Relaxed point defects in Hf2As (Pnnm)

Each is one defect in a periodic cell, named by the atoms that it adds and removes. Nearby atoms may have rearranged, and its site needn't be the most stable one. Unless it was free, the lattice is the bulk crystal's, which may come from another functional.

One interstitial O atom (As24Hf48O), relaxed in r2SCAN with the lattice free:
73
Lattice="0 0 -7.3405 -0.0064 -12.4889 0 -15.3498 -0.0078 18.3513" pbc="T T T"
As -1.345 -9.294 -5.517
Hf -1.26 -4.821 -5.517
Hf -1.147 -7.306 -3.684
Hf -0.344 -1.924 -3.684
Hf -1.61 -12.172 -1.846
As -4.422 -11.747 -1.846
As -1.337 -9.294 -1.846
Hf -3.724 -7.484 -1.846
Hf -1.262 -4.826 -1.846
Hf -4.503 -3.886 -1.846
As -2.305 -2.37 -1.846
Hf -3.172 -10.14 -0.017
As -5.381 -8.617 0.008
Hf -1.147 -7.306 -0.009
As -3.265 -5.512 -0.009
Hf -0.344 -1.924 -0.009
Hf -3.94 -1.229 -0.013
Hf -1.615 -12.166 1.824
As -4.416 -11.749 1.824
Hf -7.368 -8.113 1.824
Hf -3.734 -7.482 1.824
Hf -4.504 -3.915 1.824
As -2.316 -2.369 1.824
Hf -6.518 -1.058 1.824
Hf -6.437 -11.08 3.647
As -9.037 -9.457 3.644
As -5.381 -8.617 3.64
As -6.319 -3.046 3.644
Hf -8.919 -1.423 3.647
Hf -3.172 -10.14 3.665
As -3.265 -5.512 3.657
Hf -3.94 -1.229 3.661
Hf -9.275 -6.57 3.774
Hf -6.081 -5.933 3.774
Hf -8.83 -11.447 5.494
Hf -7.325 -8.357 5.494
O -7.678 -6.252 5.494
Hf -8.032 -4.146 5.494
Hf -6.526 -1.057 5.494
Hf -9.275 -6.57 7.214
Hf -6.081 -5.933 7.214
Hf -11.416 -11.275 7.328
Hf -6.437 -11.08 7.341
As -9.037 -9.457 7.344
As -12.091 -6.991 7.331
As -9.975 -3.887 7.349
As -6.319 -3.046 7.344
Hf -12.184 -2.364 7.323
Hf -8.919 -1.423 7.341
Hf -8.838 -11.446 9.164
As -13.04 -10.134 9.164
Hf -10.852 -8.588 9.164
Hf -11.622 -5.021 9.164
Hf -7.988 -4.391 9.164
As -10.94 -0.754 9.164
Hf -13.741 -0.337 9.164
Hf -11.416 -11.275 11.001
Hf -15.012 -10.58 10.997
As -12.091 -6.991 10.997
Hf -14.209 -5.197 10.997
As -9.975 -3.887 10.98
Hf -12.184 -2.364 11.005
As -13.052 -10.133 12.835
Hf -10.853 -8.618 12.835
Hf -14.094 -7.678 12.835
Hf -11.632 -5.019 12.835
As -14.019 -3.209 12.835
As -10.934 -0.757 12.835
Hf -13.746 -0.331 12.835
Hf -15.012 -10.58 14.672
Hf -14.209 -5.197 14.672
Hf -14.096 -7.682 16.505
As -14.011 -3.21 16.505
